Relaxed point defects in TiGeSi (C2/c)

Each is one defect in a periodic cell, named by the atoms that it adds and removes. Nearby atoms may have rearranged, and its site needn't be the most stable one. Unless it was free, the lattice is the bulk crystal's, which may come from another functional.

One interstitial C atom (CGe24Si24Ti24), relaxed in r2SCAN with the lattice free:
73
Lattice="2.4654 8.4959 4.3765 2.4782 -8.4598 4.2995 14.6896 -0.0112 -0.0044" pbc="T T T"
Ge 4.302 -1.75 1.032
Si 1.796 -0.266 1.044
Si 6.754 -0.323 1.042
Ti 4.262 1.034 1.029
Ge 9.184 -1.755 1.058
Ge 14.074 -1.72 1.059
Ti 9.182 1.049 1.089
Si 11.58 -0.32 1.166
Ti 14.075 1.085 1.181
Ti 3.022 -1.07 3.111
Si 5.54 0.371 3.138
Ti 5.511 -5.276 3.229
Ti 10.429 -5.261 3.227
Si 3.062 -3.893 3.217
Si 7.987 -3.942 3.218
Si 12.87 -3.906 3.237
Ge 5.553 -2.542 3.196
Ge 10.415 -2.469 3.234
Ge 15.303 -2.447 3.229
Ti 7.97 -1.037 3.22
Ti 15.315 -5.204 3.263
Ti 12.879 -1.01 3.262
Si 10.403 0.339 3.273
Si 15.343 0.327 3.279
Ge 3.103 1.728 3.259
Ge 7.961 1.763 3.278
Ge 12.865 1.78 3.303
Ti 5.516 3.194 3.263
Ti 10.406 3.218 3.28
Ti 15.324 3.229 3.284
Si 3.078 4.55 3.279
Si 7.963 4.557 3.259
Si 12.87 4.577 3.278
Ge 5.513 6.001 3.276
Ge 10.423 6.011 3.262
Ge 15.325 6.032 3.258
Si 4.487 -0.693 5.021
Ge 9.215 -5.979 5.393
Ge 14.107 -5.957 5.431
Si 6.767 -4.534 5.396
Si 11.656 -4.523 5.401
Si 16.556 -4.497 5.426
Ti 4.319 -3.243 5.392
Ti 9.199 -3.183 5.402
Ti 14.116 -3.17 5.402
Ge 6.8 -1.778 5.4
Ge 11.654 -1.733 5.404
Ge 16.566 -1.733 5.382
Si 9.183 -0.288 5.408
Si 14.121 -0.288 5.433
Ti 6.654 1.031 5.433
Ti 11.649 1.06 5.438
Ge 4.284 2.536 5.432
Ge 9.188 2.5 5.441
Ge 14.117 2.513 5.449
Si 11.658 3.943 5.436
Si 6.746 3.958 5.433
Ti 9.211 5.289 5.417
Ti 14.104 5.313 5.442
Ge 4.346 -5.971 5.456
Ti 16.658 1.025 5.467
Si 16.547 3.97 5.45
Ti 4.297 5.337 5.452
C 4.188 0.533 6.274
Ti 5.47 -0.9 7.516
Ti 10.443 -1.002 7.558
Ti 15.388 -0.984 7.588
Si 7.959 0.349 7.557
Si 12.917 0.353 7.582
Ge 10.446 1.79 7.588
Ge 15.369 1.813 7.604
Ge 5.519 1.89 7.706
Si 17.765 0.408 7.778
